Relaxed crystal structures

IrSi3As3 (R3c), relaxed in r2SCAN:
{"group": "R3c", "cell": {"a": 9.655, "c": 9.774}, "sites": [["Ir", "6a", 0, 0, 0], ["Si", "18b", 0.2227, 0.1839, 0.129], ["As", "18b", 0.7606, 0.7959, 0.8577]]}

IrSi5As3 (P1), relaxed in LDA:
{"group": "P1", "cell": {"a": 5.086, "b": 5.825, "c": 6.328, "alpha": 85.06, "beta": 68.05, "gamma": 70.28}, "sites": [["Ir", "1a", 0, 0, 0], ["Si", "1a", 0.1502, 0.0265, 0.3002], ["Si", "1a", 0.6398, 0.3885, 0.1211], ["Si", "1a", 0.3138, 0.2131, 0.7669], ["Si", "1a", 0.2367, 0.3415, 0.4293], ["Si", "1a", 0.77, 0.636, 0.5626], ["As", "1a", 0.8304, 0.9763, 0.6789], ["As", "1a", 0.3714, 0.5749, 0.8761], ["As", "1a", 0.6566, 0.7633, 0.2337]]}

IrSi3BAs4 (P1), relaxed in LDA:
{"group": "P1", "cell": {"a": 4.964, "b": 5.701, "c": 6.174, "alpha": 85.28, "beta": 67.99, "gamma": 70.2}, "sites": [["Ir", "1a", 0, 0, 0], ["Si", "1a", 0.1556, 0.0183, 0.3048], ["Si", "1a", 0.6403, 0.3975, 0.1174], ["Si", "1a", 0.3167, 0.2221, 0.7674], ["As", "1a", 0.1917, 0.3737, 0.4364], ["B", "1a", 0.7663, 0.65, 0.5619], ["As", "1a", 0.8282, 0.9503, 0.6734], ["As", "1a", 0.4118, 0.5859, 0.8444], ["As", "1a", 0.669, 0.7585, 0.261]]}

IrSi3BAs4 (P1), relaxed in r2SCAN:
{"group": "P1", "cell": {"a": 5.016, "b": 5.761, "c": 6.237, "alpha": 85.22, "beta": 67.97, "gamma": 70.13}, "sites": [["Ir", "1a", 0, 0, 0], ["Si", "1a", 0.1538, 0.0162, 0.3049], ["Si", "1a", 0.6374, 0.3948, 0.1176], ["Si", "1a", 0.3172, 0.2194, 0.7658], ["As", "1a", 0.1914, 0.3685, 0.4359], ["B", "1a", 0.7654, 0.6469, 0.5607], ["As", "1a", 0.8264, 0.9477, 0.6711], ["As", "1a", 0.4119, 0.5814, 0.8442], ["As", "1a", 0.6658, 0.7548, 0.2596]]}

IrGe3BAs4 (P1), relaxed in r2SCAN:
{"group": "P1", "cell": {"a": 5.116, "b": 5.862, "c": 6.338, "alpha": 85.43, "beta": 67.94, "gamma": 70.17}, "sites": [["Ir", "1a", 0, 0, 0], ["Ge", "1a", 0.1582, 0.0266, 0.309], ["Ge", "1a", 0.6393, 0.4105, 0.1195], ["Ge", "1a", 0.3184, 0.2347, 0.767], ["As", "1a", 0.1823, 0.3903, 0.4395], ["B", "1a", 0.7653, 0.6652, 0.565], ["As", "1a", 0.8304, 0.9562, 0.6797], ["As", "1a", 0.4128, 0.603, 0.8429], ["As", "1a", 0.6771, 0.7713, 0.2636]]}
